Relaxed surfaces of CuTiAg2 (P4/nmm)

Miller indices refer to the conventional cell with roughly a = 3.0 Å, c = 27.6 Å. A slab's termination, or an adsorbate's site, needn't be the most stable one. Unless it was free, the lattice is the bulk crystal's, which may come from another functional.

A (001) slab with CuTi3 beyond the crystal's formula (Ag10Cu6Ti8), relaxed in r2SCAN:
24
Lattice="3.0335 0 0 0 3.0335 0 0 0 52.9624" pbc="T T F"
Ag 2.275 2.275 6.906
Ti 0.758 0.758 8.804
Ti 2.275 2.275 10.596
Cu 0.758 0.758 12.084
Cu 2.275 2.275 13.367
Ti 0.758 0.758 14.865
Ti 2.275 2.275 16.628
Cu 0.758 0.758 18.151
Ag 2.275 2.275 19.775
Ag 0.758 0.758 21.706
Ag 2.275 2.275 23.611
Ag 0.758 0.758 25.523
Ag 2.275 2.275 27.439
Ag 0.758 0.758 29.351
Ag 2.275 2.275 31.256
Ag 0.758 0.758 33.188
Cu 2.275 2.275 34.811
Ti 0.758 0.758 36.334
Ti 2.275 2.275 38.097
Cu 0.758 0.758 39.596
Cu 2.275 2.275 40.879
Ti 0.758 0.758 42.367
Ti 2.275 2.275 44.158
Ag 0.758 0.758 46.056

A (001) slab with Ag2 beyond the crystal's formula (Ag10Cu4Ti4), relaxed in r2SCAN:
18
Lattice="3.0335 0 0 0 3.0335 0 0 0 44.0432" pbc="T T F"
Ag 0.758 0.758 7.434
Ag 2.275 2.275 9.288
Ag 0.758 0.758 11.193
Ag 2.275 2.275 13.084
Ag 0.758 0.758 14.998
Cu 2.275 2.275 16.609
Ti 0.758 0.758 18.128
Ti 2.275 2.275 19.886
Cu 0.758 0.758 21.373
Cu 2.275 2.275 22.67
Ti 0.758 0.758 24.158
Ti 2.275 2.275 25.915
Cu 0.758 0.758 27.434
Ag 2.275 2.275 29.045
Ag 0.758 0.758 30.959
Ag 2.275 2.275 32.851
Ag 0.758 0.758 34.756
Ag 2.275 2.275 36.609

A (001) slab with Ag4 beyond the crystal's formula (Ag12Cu4Ti4), relaxed in r2SCAN:
20
Lattice="3.0335 0 0 0 3.0335 0 0 0 47.8527" pbc="T T F"
Ag 2.275 2.275 7.372
Ag 0.758 0.758 9.229
Ag 2.275 2.275 11.15
Ag 0.758 0.758 13.058
Ag 2.275 2.275 14.955
Ag 0.758 0.758 16.883
Cu 2.275 2.275 18.501
Ti 0.758 0.758 20.027
Ti 2.275 2.275 21.789
Cu 0.758 0.758 23.28
Cu 2.275 2.275 24.573
Ti 0.758 0.758 26.063
Ti 2.275 2.275 27.825
Cu 0.758 0.758 29.352
Ag 2.275 2.275 30.97
Ag 0.758 0.758 32.897
Ag 2.275 2.275 34.794
Ag 0.758 0.758 36.703
Ag 2.275 2.275 38.624
Ag 0.758 0.758 40.481

A (001) slab with Ag6 beyond the crystal's formula (Ag14Cu4Ti4), relaxed in r2SCAN:
22
Lattice="3.0335 0 0 0 3.0335 0 0 0 51.6504" pbc="T T F"
Ag 0.758 0.758 7.345
Ag 2.275 2.275 9.208
Ag 0.758 0.758 11.129
Ag 2.275 2.275 13.041
Ag 0.758 0.758 14.951
Ag 2.275 2.275 16.855
Ag 0.758 0.758 18.784
Cu 2.275 2.275 20.404
Ti 0.758 0.758 21.926
Ti 2.275 2.275 23.686
Cu 0.758 0.758 25.179
Cu 2.275 2.275 26.472
Ti 0.758 0.758 27.964
Ti 2.275 2.275 29.725
Cu 0.758 0.758 31.247
Ag 2.275 2.275 32.867
Ag 0.758 0.758 34.796
Ag 2.275 2.275 36.699
Ag 0.758 0.758 38.609
Ag 2.275 2.275 40.521
Ag 0.758 0.758 42.443
Ag 2.275 2.275 44.305

A (001) slab with Ag8 beyond the crystal's formula (Ag16Cu4Ti4), relaxed in r2SCAN:
24
Lattice="3.0335 0 0 0 3.0335 0 0 0 55.5024" pbc="T T F"
Ag 2.275 2.275 7.387
Ag 0.758 0.758 9.247
Ag 2.275 2.275 11.163
Ag 0.758 0.758 13.071
Ag 2.275 2.275 14.977
Ag 0.758 0.758 16.883
Ag 2.275 2.275 18.782
Ag 0.758 0.758 20.705
Cu 2.275 2.275 22.324
Ti 0.758 0.758 23.853
Ti 2.275 2.275 25.615
Cu 0.758 0.758 27.103
Cu 2.275 2.275 28.399
Ti 0.758 0.758 29.888
Ti 2.275 2.275 31.65
Cu 0.758 0.758 33.179
Ag 2.275 2.275 34.797
Ag 0.758 0.758 36.721
Ag 2.275 2.275 38.619
Ag 0.758 0.758 40.526
Ag 2.275 2.275 42.432
Ag 0.758 0.758 44.339
Ag 2.275 2.275 46.255
Ag 0.758 0.758 48.116

A (001) slab with CuTi beyond the crystal's formula (Ag14Cu8Ti8), relaxed in r2SCAN:
30
Lattice="3.0335 0 0 0 3.0335 0 0 0 63.8456" pbc="T T F"
Ag 0.758 0.758 7.292
Ag 2.275 2.275 9.153
Ag 0.758 0.758 11.098
Cu 2.275 2.275 12.729
Ti 0.758 0.758 14.274
Ti 2.275 2.275 16.034
Cu 0.758 0.758 17.524
Cu 2.275 2.275 18.824
Ti 0.758 0.758 20.311
Ti 2.275 2.275 22.074
Cu 0.758 0.758 23.603
Ag 2.275 2.275 25.224
Ag 0.758 0.758 27.153
Ag 2.275 2.275 29.056
Ag 0.758 0.758 30.966
Ag 2.275 2.275 32.879
Ag 0.758 0.758 34.79
Ag 2.275 2.275 36.693
Ag 0.758 0.758 38.621
Cu 2.275 2.275 40.243
Ti 0.758 0.758 41.772
Ti 2.275 2.275 43.534
Cu 0.758 0.758 45.022
Cu 2.275 2.275 46.322
Ti 0.758 0.758 47.812
Ti 2.275 2.275 49.572
Cu 0.758 0.758 51.117
Ag 2.275 2.275 52.748
Ag 0.758 0.758 54.693
Ag 2.275 2.275 56.553

A (001) slab with Cu2Ti2 beyond the crystal's formula (Ag12Cu8Ti8), relaxed in r2SCAN:
28
Lattice="3.0335 0 0 0 3.0335 0 0 0 60.0479" pbc="T T F"
Ag 2.275 2.275 7.389
Ag 0.758 0.758 9.257
Cu 2.275 2.275 10.87
Ti 0.758 0.758 12.379
Ti 2.275 2.275 14.14
Cu 0.758 0.758 15.634
Cu 2.275 2.275 16.926
Ti 0.758 0.758 18.421
Ti 2.275 2.275 20.183
Cu 0.758 0.758 21.706
Ag 2.275 2.275 23.326
Ag 0.758 0.758 25.255
Ag 2.275 2.275 27.158
Ag 0.758 0.758 29.067
Ag 2.275 2.275 30.981
Ag 0.758 0.758 32.89
Ag 2.275 2.275 34.793
Ag 0.758 0.758 36.722
Cu 2.275 2.275 38.342
Ti 0.758 0.758 39.865
Ti 2.275 2.275 41.627
Cu 0.758 0.758 43.122
Cu 2.275 2.275 44.413
Ti 0.758 0.758 45.908
Ti 2.275 2.275 47.669
Cu 0.758 0.758 49.178
Ag 2.275 2.275 50.791
Ag 0.758 0.758 52.659

A (001) slab with Ag6Ti2 beyond the crystal's formula (Ag10Cu2Ti4), relaxed in r2SCAN:
16
Lattice="3.0335 0 0 0 3.0335 0 0 0 40.8391" pbc="T T F"
Ag 2.275 2.275 6.916
Ti 0.758 0.758 8.799
Ti 2.275 2.275 10.597
Cu 0.758 0.758 12.124
Ag 2.275 2.275 13.734
Ag 0.758 0.758 15.652
Ag 2.275 2.275 17.556
Ag 0.758 0.758 19.461
Ag 2.275 2.275 21.378
Ag 0.758 0.758 23.283
Ag 2.275 2.275 25.187
Ag 0.758 0.758 27.106
Cu 2.275 2.275 28.715
Ti 0.758 0.758 30.243
Ti 2.275 2.275 32.04
Ag 0.758 0.758 33.923
